Relaxed structures: amorphous Ge47Si23Se30

A learned potential made each cell by melting and quenching, and DFT then relaxed it at 0 K.

A cell of the glass, with its volume free (47 Ge, 30 Se and 23 Si atoms), relaxed in r2SCAN+rVV10:
100
Lattice="13.5463 0 0 0 13.5463 0 0 0 13.5463" pbc="T T T"
Ge 6.796 7.089 0.049
Se 5.97 4.736 0.415
Se 1.784 13.513 0.85
Se 5.396 12.262 1.003
Se 8.912 6.763 1.083
Si 3.369 7.089 1.243
Se 0.841 4.988 1.312
Si 0.756 9.859 1.32
Ge 5.287 8.504 1.351
Se 11.996 9.714 1.407
Ge 2.542 3.131 1.823
Si 4.163 5.064 2.012
Si 1.245 11.921 2.386
Ge 12.229 5.477 2.483
Se 11.395 0.172 2.616
Ge 1.97 8.281 2.771
Se 8.282 10.187 2.832
Ge 8.024 6.64 3.364
Si 6.634 8.616 3.366
Se 9.678 3.326 3.491
Se 7.804 0.45 3.617
Ge 0.009 7.247 3.723
Ge 11.904 8.995 3.703
Si 13.113 12.777 3.809
Se 4.865 5.879 4.032
Si 9.924 1.123 4.129
Ge 7.004 4.405 4.236
Se 4.277 13.484 4.228
Se 12.916 3.783 4.28
Ge 2.737 11.655 4.308
Ge 10.118 7.368 4.446
Ge 8.105 11.814 4.544
Si 3.13 9.325 4.682
Si 12.236 10.972 5.05
Ge 10.789 4.81 5.085
Se 0.532 0.689 5.33
Ge 5.434 9.167 5.416
Ge 10.19 11.852 5.828
Se 2.787 3.73 5.856
Si 0.736 4.627 5.972
Si 0.28 6.921 6.039
Ge 6.386 11.341 6.212
Se 10.439 0.67 6.298
Ge 1.635 12.374 6.388
Si 5.023 13.287 6.39
Ge 1.617 8.857 6.555
Se 6.008 1.773 6.804
Se 7.68 4.735 6.788
Si 9.926 8.069 6.766
Si 0.067 10.688 6.92
Ge 11.91 6.922 7.497
Ge 10.994 4.572 7.562
Ge 5.91 7.909 7.554
Se 13.194 3.44 7.692
Ge 9.746 10.296 7.683
Ge 8.118 6.884 7.789
Ge 3.149 4.45 8.136
Ge 3.441 12.708 8.11
Ge 9.151 2.92 8.193
Si 7.571 10.977 8.28
Ge 3.931 6.759 8.539
Ge 4.769 2.647 8.706
Ge 2.541 8.779 8.8
Si 13.161 10.982 9.237
Se 7.802 13.04 9.262
Ge 6.1 9.507 9.382
Ge 0.587 1.109 9.516
Ge 0.946 4.605 9.51
Ge 3.931 10.66 9.511
Ge 3.107 1.077 9.563
Ge 13.065 6.859 9.629
Si 10.903 10.81 9.715
Se 10.972 1.215 9.798
Ge 8.652 6.529 10.22
Ge 0.557 9.001 10.225
Ge 8.386 4.069 10.347
Si 9.796 12.819 10.381
Si 6.159 3.209 10.609
Se 0.658 12.43 10.69
Ge 11.026 7.093 10.953
Se 4.204 6.649 11.1
Ge 7.103 8.171 11.307
Ge 0.614 2.961 11.567
Se 10.8 9.452 11.571
Ge 3.961 1.002 11.859
Ge 4.573 4.394 11.947
Se 6.333 1.396 11.987
Ge 3.55 10.621 11.969
Si 10.718 1.666 12.07
Se 9.526 3.571 12.41
Ge 1.51 9.313 12.512
Se 7.693 10.209 12.515
Si 0.33 5.254 12.617
Se 9.742 13.19 12.643
Ge 2.2 6.948 12.67
Ge 2.793 2.951 12.852
Se 11.958 6.446 13.109
Si 3.558 12.662 13.231
Se 12.582 1.978 13.285
Si 5.547 10.303 13.36

A cell of the glass, with its volume free (47 Ge, 30 Se and 23 Si atoms), relaxed in r2SCAN+rVV10:
100
Lattice="13.5053 0 0 0 13.5053 0 0 0 13.5053" pbc="T T T"
Ge 2.514 1.826 0.021
Si 0.638 3.331 0.166
Se 13.482 12.357 0.184
Se 4.604 10.976 0.297
Ge 6.492 7.492 0.722
Ge 10.279 5.015 0.809
Si 12.232 8.791 0.837
Ge 1.15 9.153 0.844
Si 12.226 6.452 1.112
Ge 2.266 7.026 1.127
Ge 1.725 0.009 1.432
Ge 3.876 3.263 1.445
Se 7.68 9.446 1.379
Ge 9 12.976 1.601
Ge 6.731 0.366 1.927
Si 10.697 1.154 1.881
Ge 6.231 2.769 1.909
Ge 3.497 11.981 2.217
Ge 0.227 2.9 2.496
Ge 10.029 3.375 2.616
Se 5.344 7.171 2.891
Si 2.05 10.209 2.9
Ge 11.72 9.665 3.038
Ge 2.295 3.989 3.161
Ge 10.293 11.647 3.252
Si 0.597 0.707 3.424
Si 12.778 6.197 3.394
Ge 1.691 6.313 3.416
Se 9.096 6.844 3.351
Ge 5.432 12.751 3.647
Si 11.838 0.035 3.664
Si 12.072 3.993 3.727
Si 7.072 6.035 3.928
Ge 6.505 3.769 4.099
Se 0.174 10.784 4.068
Si 6.803 10.922 4.604
Si 8.72 3.201 4.739
Ge 11.919 7.949 4.838
Ge 3.226 9.246 4.839
Si 5.581 8.965 4.873
Se 8.704 0.968 5.171
Se 9.002 11.046 5.185
Ge 2.029 1.124 5.41
Ge 2.455 3.533 5.533
Ge 4.337 0.277 5.613
Ge 9.975 6.705 5.647
Si 2.253 7.226 5.567
Ge 11.06 0.913 5.777
Si 4.858 3.744 5.904
Ge 11.816 3.262 5.966
Ge 6.64 7.084 5.997
Ge 0.235 8.101 6.504
Ge 9.744 4.426 6.582
Se 2.53 10.931 6.598
Se 6.122 10.502 6.84
Se 5.459 1.857 7.053
Ge 0.393 3.854 7.094
Se 8.51 8.01 7.056
Si 4.514 12.105 7.309
Se 5.429 5.471 7.378
Se 1.12 0.426 7.509
Se 11.194 12.876 7.642
Ge 2.663 5.884 7.713
Se 13.357 6.109 7.914
Ge 1.144 9.711 8.388
Se 8.672 2.094 8.71
Ge 1.422 2.467 8.927
Se 3.126 8.108 8.953
Si 9.633 0.137 9.183
Ge 10.038 4.179 9.164
Se 7.988 11.996 9.152
Ge 5.712 12.811 9.476
Se 7.923 5.449 9.72
Se 12.723 1.924 10.01
Se 4.695 10.787 10.368
Se 3.613 4.038 10.855
Se 11.55 10.921 10.917
Ge 3.02 1.617 11.083
Se 10.918 7.355 11.18
Se 7.425 8.77 11.175
Se 0.694 6.318 11.281
Si 8.674 6.831 11.297
Ge 2.66 7.69 11.306
Ge 5.369 0.914 11.41
Ge 10.4 13.015 11.489
Se 7.441 2.178 11.794
Ge 3.106 11.872 11.893
Se 1.556 9.815 11.975
Si 12.543 2.579 12.176
Se 10.53 3.727 12.218
Si 10.881 9.321 12.413
Si 8.614 9.854 12.815
Ge 8.481 12.213 12.797
Ge 4.562 4.575 12.945
Ge 4.24 6.995 13.175
Ge 6.124 12.902 13.203
Ge 11.838 0.622 13.282
Si 6.801 3.79 13.281
Ge 8.143 5.78 13.389
Si 0.654 5.66 13.501

A cell of the glass, with its volume free (47 Ge, 30 Se and 23 Si atoms), relaxed in r2SCAN+rVV10:
100
Lattice="13.4914 0 0 0 13.4914 0 0 0 13.4914" pbc="T T T"
Si 0.212 0.272 0.153
Ge 2.814 2.509 0.156
Se 0.445 2.521 0.412
Se 7.843 4.4 0.458
Ge 1.42 10.343 0.471
Ge 7.787 12.86 0.451
Ge 0.679 7.197 0.676
Ge 3.684 4.68 0.971
Se 10.015 7.445 0.952
Ge 3.907 0.515 1.212
Si 5.689 9.892 1.152
Ge 11.809 12.72 1.2
Se 6.24 7.611 1.284
Ge 11.933 10.267 1.296
Si 9.578 9.652 1.354
Ge 1.847 12.618 1.416
Ge 7.831 2.099 1.597
Se 13.31 5.501 2.179
Se 2.812 8.034 2.157
Se 10.109 2.49 2.46
Si 8.281 12.473 2.844
Ge 10.366 0.204 2.967
Si 5.005 0.971 3.332
Se 6.218 2.91 3.348
Ge 4.697 6.746 3.325
Ge 12.985 9.164 3.316
Se 8.854 10.312 3.439
Ge 5.235 10.611 3.428
Si 12.467 6.865 3.81
Si 1.559 12.854 3.83
Si 1.82 9.02 3.99
Se 2.801 3.595 4.217
Ge 6.351 12.681 4.243
Se 12.874 2.814 4.441
Se 10.273 6.714 4.539
Ge 3.042 11.026 4.534
Ge 2.981 1.207 4.597
Se 5.712 8.598 4.625
Se 12.172 10.106 5.307
Se 11.004 13.333 5.378
Ge 13.307 12.23 5.482
Si 1.036 3.928 5.605
Si 0.391 6.191 5.565
Se 2.263 7.519 5.704
Se 9.468 2.914 6.029
Si 11.544 1.997 6.09
Si 6.066 12.665 6.683
Si 10.569 6.621 6.835
Se 8.541 9.859 6.768
Ge 4.064 11.18 6.846
Ge 3.078 1.095 7.014
Se 5.503 1.274 7.47
Se 12.779 6.544 7.519
Si 9.833 4.516 7.612
Ge 1.317 2.721 7.709
Ge 0.298 11.489 7.827
Se 6.05 7.54 7.903
Se 4.028 4.466 8.023
Si 9.806 8.528 8.114
Ge 2.489 12.569 8.15
Si 12.617 1.922 8.204
Ge 7.731 11.606 8.224
Ge 4.539 9.341 8.412
Se 7.718 4.479 8.451
Se 11.73 9.426 9.058
Ge 12.499 13.178 9.138
Ge 11.377 3.725 9.256
Ge 9.938 12.599 9.327
Ge 4.631 6.301 9.371
Si 2.403 3.854 9.505
Se 8.487 1.021 9.751
Ge 2.813 7.909 9.8
Ge 6.055 10.648 9.934
Ge 8.933 7.907 10.249
Si 8.075 5.714 10.328
Ge 1.298 5.809 10.532
Ge 2.729 13.231 10.522
Si 12.31 5.552 10.576
Si 9.906 2.47 10.717
Ge 11.33 7.8 10.838
Ge 3.202 2.111 11.183
Si 5.989 5.598 11.191
Ge 0.38 12.863 11.336
Si 7.339 9.274 11.443
Se 10.248 11.363 11.407
Se 5.704 2.017 11.533
Ge 4.533 11.855 11.486
Se 0.665 10.5 11.562
Ge 9.239 4.396 11.916
Si 3.542 8.129 12.07
Se 11.233 1.498 12.24
Ge 5.838 7.629 12.323
Se 11.474 4.959 12.686
Ge 2.383 6.117 12.772
Ge 5.608 4.083 12.939
Ge 10.033 13.1 12.988
Ge 5.578 13.468 12.988
Ge 3.756 10.201 13.196
Ge 12.012 8.31 13.25
Ge 7.775 10.452 13.468

A cell of the glass, with its volume free (47 Ge, 30 Se and 23 Si atoms), relaxed in r2SCAN+rVV10:
100
Lattice="13.4931 0 0 0 13.4931 0 0 0 13.4931" pbc="T T T"
Se 11.005 1.459 0.098
Se 5.438 12.366 0.152
Si 11.062 12.655 0.17
Se 1.875 0.704 0.682
Se 1.056 4.312 0.69
Ge 13.26 9.271 0.779
Si 4.036 0.389 1.188
Si 5.227 2.39 1.34
Ge 7.489 1.512 1.424
Ge 7.898 4.042 1.819
Si 2.977 9.11 1.808
Se 13.105 7.103 2.021
Se 1.379 10.732 1.983
Se 9.513 9.353 2.099
Se 11.809 12.37 2.306
Si 11.634 10.061 2.366
Se 6.153 5.921 2.64
Ge 2.322 4.99 2.685
Si 4.586 4.155 2.789
Se 9.882 4.929 2.788
Si 1.754 7.34 2.794
Ge 4.351 12.653 3.136
Ge 6.615 0.096 3.434
Ge 4.457 10.192 3.439
Ge 8.739 7.944 3.883
Ge 0.267 1.473 4.179
Ge 6.806 9.692 4.333
Se 2.777 0.479 4.549
Se 10.36 1.078 4.523
Ge 1.061 3.863 4.514
Ge 12.508 9.518 4.583
Se 7.78 11.889 4.704
Si 1.194 8.417 4.778
Ge 8.959 4.802 5.01
Ge 5.102 3.757 5.077
Ge 6.443 1.725 5.217
Ge 6.559 5.845 5.25
Ge 2.838 10.086 5.273
Si 8.753 2.432 5.539
Se 10.6 8.373 5.79
Ge 1.71 12.181 5.813
Ge 12.757 11.612 6.031
Ge 13.177 5.186 6.135
Ge 2.92 3.756 6.152
Ge 10.77 5.919 6.221
Si 11.459 0.183 6.374
Ge 6.253 8.465 6.487
Si 1.112 7.029 6.586
Se 13.296 1.51 6.802
Se 3.213 6.105 6.8
Ge 4.256 9.763 7.203
Ge 6.33 0.683 7.429
Ge 8.548 1.696 7.785
Se 8.526 10.861 7.827
Ge 2.757 13.174 7.784
Ge 5.016 12.093 7.927
Ge 2.918 2.196 8.08
Ge 13.14 3.796 8.152
Si 10.305 0.322 8.431
Se 6.051 4.536 8.422
Ge 13.196 10.711 8.367
Ge 9.822 5.533 8.513
Ge 0.741 8.435 8.467
Si 7.469 8.94 8.57
Ge 5.196 2.316 8.847
Ge 8.236 3.764 9.018
Ge 2.946 9.246 9.261
Si 9.566 11.916 9.549
Se 1.202 12.379 9.474
Si 1.483 3.277 9.601
Si 11.808 5.071 9.646
Ge 9.054 7.522 9.609
Si 12.891 7.16 9.909
Se 4.515 7.593 10.04
Se 11.487 1.422 10.063
Ge 11.515 10.747 10.263
Ge 4.964 11.513 10.292
Si 6.007 9.309 10.393
Se 2.334 5.163 10.499
Si 11.077 8.421 10.596
Ge 2.617 10.956 11.128
Ge 5.839 1.966 11.187
Se 1.07 1.791 11.296
Ge 8.06 3.118 11.373
Ge 8.522 12.874 11.469
Si 6.138 13.119 11.593
Si 9.78 1.443 11.655
Se 11.989 4.507 11.821
Ge 0.468 6.162 11.847
Ge 8.444 7.153 11.983
Ge 1.219 8.651 12.239
Se 12.618 11.725 12.216
Se 6.991 9.012 12.452
Se 5.249 5.373 12.629
Si 4.558 3.192 12.78
Se 10.603 7.931 12.782
Si 2.244 2.714 13.027
Ge 7.626 4.961 12.965
Se 3.54 8.605 13.187
Se 9.048 11.675 13.452

A cell of the glass, with its volume free (47 Ge, 30 Se and 23 Si atoms), relaxed in r2SCAN+rVV10:
100
Lattice="13.5304 0 0 0 13.5304 0 0 0 13.5304" pbc="T T T"
Ge 13.379 8.962 0.11
Ge 7.266 11.278 0.216
Ge 13.333 13.301 0.185
Se 7.302 4.767 0.331
Se 1.639 4.778 0.665
Ge 12.431 2.006 0.841
Ge 9.997 2.139 0.76
Si 9.445 4.464 1.139
Ge 4.162 9.671 1.25
Si 12.279 7.227 1.386
Se 4.153 0.027 1.621
Ge 9.412 11.832 1.701
Se 7.984 8.222 1.787
Ge 1.759 9.385 1.757
Si 5.419 11.66 1.78
Si 0.561 6.008 2.224
Si 5.74 8.166 2.395
Ge 13.188 12.187 2.394
Se 9.152 0.736 2.643
Si 6.782 4.812 2.562
Se 4.941 6.085 2.978
Ge 11.21 10.837 3.135
Si 12.665 2.461 3.167
Se 5.992 2.726 3.194
Se 1.888 7.514 3.29
Ge 11.341 8.359 3.301
Se 1.563 11.131 3.339
Si 8.956 5.222 3.365
Se 0.677 0.836 3.688
Si 9.129 7.55 3.69
Si 0.135 4.467 3.932
Se 6.257 11.769 3.898
Ge 10.664 1.778 4.34
Ge 5.965 9.461 4.395
Se 2.134 3.822 4.866
Ge 9.265 3.602 5.058
Si 6.987 2.862 5.233
Ge 12.601 7.863 5.4
Se 12.34 5.433 5.508
Ge 7.999 8.71 5.503
Ge 11.291 11.508 5.519
Se 3.865 9.242 5.599
Si 1.3 1.843 5.695
Se 6.58 0.837 6.211
Se 2.973 0.447 6.32
Ge 11.189 0.382 6.311
Se 13.434 11.42 6.531
Ge 0.939 9.135 6.708
Si 9.761 10.038 6.693
Ge 6.483 4.543 6.826
Ge 7.148 6.939 7.009
Si 13.064 1.779 7.272
Ge 9.922 4.221 7.329
Ge 11.07 8.167 7.298
Se 6.438 11.084 7.334
Se 4.237 4.166 7.714
Si 4.671 9.715 7.681
Ge 9.388 6.519 7.924
Se 1.777 6.382 7.97
Si 12.112 3.784 8.117
Ge 9.638 0.15 8.202
Ge 7.36 1.049 8.503
Ge 7.925 3.476 8.544
Si 2.923 0.814 8.599
Si 5.517 7.749 8.592
Ge 12.918 8.914 8.729
Ge 9.705 11.29 8.759
Si 3.829 6.125 8.993
Se 3.079 10.552 9.146
Si 0.683 1.252 9.276
Ge 4.65 2.377 9.404
Ge 0.18 5.173 9.36
Ge 7.479 10.685 9.535
Si 3.981 12.616 9.738
Ge 11.865 10.802 9.935
Ge 6.383 12.811 10.096
Ge 8.744 6.56 10.24
Ge 10.644 1 10.278
Se 11.247 3.281 10.317
Ge 6.986 8.363 10.401
Ge 12.79 7.213 10.491
Se 12.855 13.226 10.461
Se 7.461 4.536 10.594
Ge 0.86 3.264 10.865
Ge 3.329 3.462 11.18
Se 3.847 5.824 11.218
Si 10.662 6.932 11.64
Se 3.103 13.31 11.777
Se 1.085 7.868 11.94
Ge 9.383 0.626 12.407
Se 9.815 8.936 12.375
Se 4.234 9.727 12.403
Ge 11.672 10.435 12.4
Ge 6.979 13.375 12.395
Ge 6.437 8.854 12.787
Si 4.795 0.74 13.083
Ge 13.206 3.928 13.053
Se 4.24 2.929 13.329
Ge 10.939 12.503 13.45
Ge 11.266 5.563 13.489

A cell of the glass, with its volume free (47 Ge, 30 Se and 23 Si atoms), relaxed in r2SCAN+rVV10:
100
Lattice="13.4888 0 0 0 13.4888 0 0 0 13.4888" pbc="T T T"
Ge 5.673 10.267 0.1
Se 9.223 4.791 0.235
Ge 2.525 4.425 0.318
Ge 2.952 0.125 0.416
Si 8.131 10.692 0.354
Ge 12.057 1.064 0.481
Se 12.54 12.207 0.517
Ge 7.989 2.45 0.673
Ge 9.65 0.684 0.951
Se 5.177 12.665 1.216
Se 3.724 6.5 1.413
Si 12.699 5.506 1.657
Se 12.309 9.089 1.787
Si 0.83 3.934 2.059
Si 10.506 4.842 2.243
Ge 0.022 1.739 2.349
Se 2.298 10.185 2.274
Se 6.711 3.272 2.491
Se 5.762 9.299 2.489
Se 8.979 10.647 2.502
Ge 2.246 0.881 2.682
Si 13.465 7.402 2.797
Si 4.471 11.083 2.754
Si 2.388 7.865 2.864
Si 9.447 12.809 2.906
Se 9.447 6.649 3.236
Si 10.254 3.031 3.835
Se 2.185 4.653 3.846
Ge 3.747 2.518 3.936
Se 11.408 12.538 4.006
Si 8.029 2.306 4.107
Ge 11.967 1.355 4.194
Se 7.819 0.06 4.345
Ge 1.979 12.76 4.43
Ge 0.832 10.559 4.519
Se 4.41 12.351 4.657
Se 3.455 7.642 4.893
Se 12.927 7.312 5.046
Si 10.75 6.554 5.099
Se 5.447 4.637 5.639
Ge 10.766 4.294 5.823
Ge 7.099 7.673 5.934
Ge 2.804 9.738 5.98
Se 6.98 10.115 6.003
Ge 7.05 2.944 6.185
Ge 1.58 4.462 6.333
Si 1.545 0.51 6.414
Ge 12.778 1.276 6.488
Se 2.959 2.346 6.458
Se 9.672 7.973 6.572
Ge 12.829 3.626 6.913
Si 4.96 10.361 7.008
Se 12.626 11.163 7.071
Ge 8.947 3.984 7.418
Ge 6.209 1.16 7.75
Se 1.435 8.778 7.839
Ge 4.948 4.912 7.963
Ge 4.858 12.536 8.053
Ge 2.403 12.593 8.085
Ge 11.852 13.185 8.149
Ge 8.793 6.308 8.188
Se 9.586 12.412 8.175
Si 2.69 5.55 8.369
Ge 6.437 6.745 8.652
Ge 5.069 8.768 8.815
Ge 0.707 10.903 8.959
Ge 8.192 0.612 9.11
Se 12.565 6.539 9.072
Ge 5.22 2.846 9.261
Ge 12.858 4.151 9.258
Si 2.92 7.724 9.311
Ge 9.125 2.797 9.561
Se 10.506 9.184 9.802
Ge 10.376 6.806 10.031
Si 1.641 4.226 10.091
Ge 2.035 0.125 10.253
Si 5.395 12.013 10.366
Se 6.376 9.924 10.494
Ge 12.91 13.364 10.515
Ge 3.132 2.376 10.638
Ge 7.105 3.704 10.649
Ge 11.19 3.224 10.803
Ge 7.019 6.17 11.137
Ge 7.153 13.467 11.267
Se 3.338 11.831 11.391
Se 4.617 5.714 11.458
Si 2.359 7.755 11.616
Ge 13 1.992 11.895
Si 10.79 5.284 11.94
Ge 11.361 11.894 11.947
Si 1.403 5.604 11.998
Si 10.847 9.516 12.011
Se 0.914 9.48 12.119
Ge 6.383 2.126 12.368
Ge 9.028 12.593 12.636
Ge 4.498 7.82 12.804
Si 12.765 6.09 12.893
Ge 3.892 2.328 13.021
Si 12.613 8.43 13.069
Se 8.991 8.691 13.086
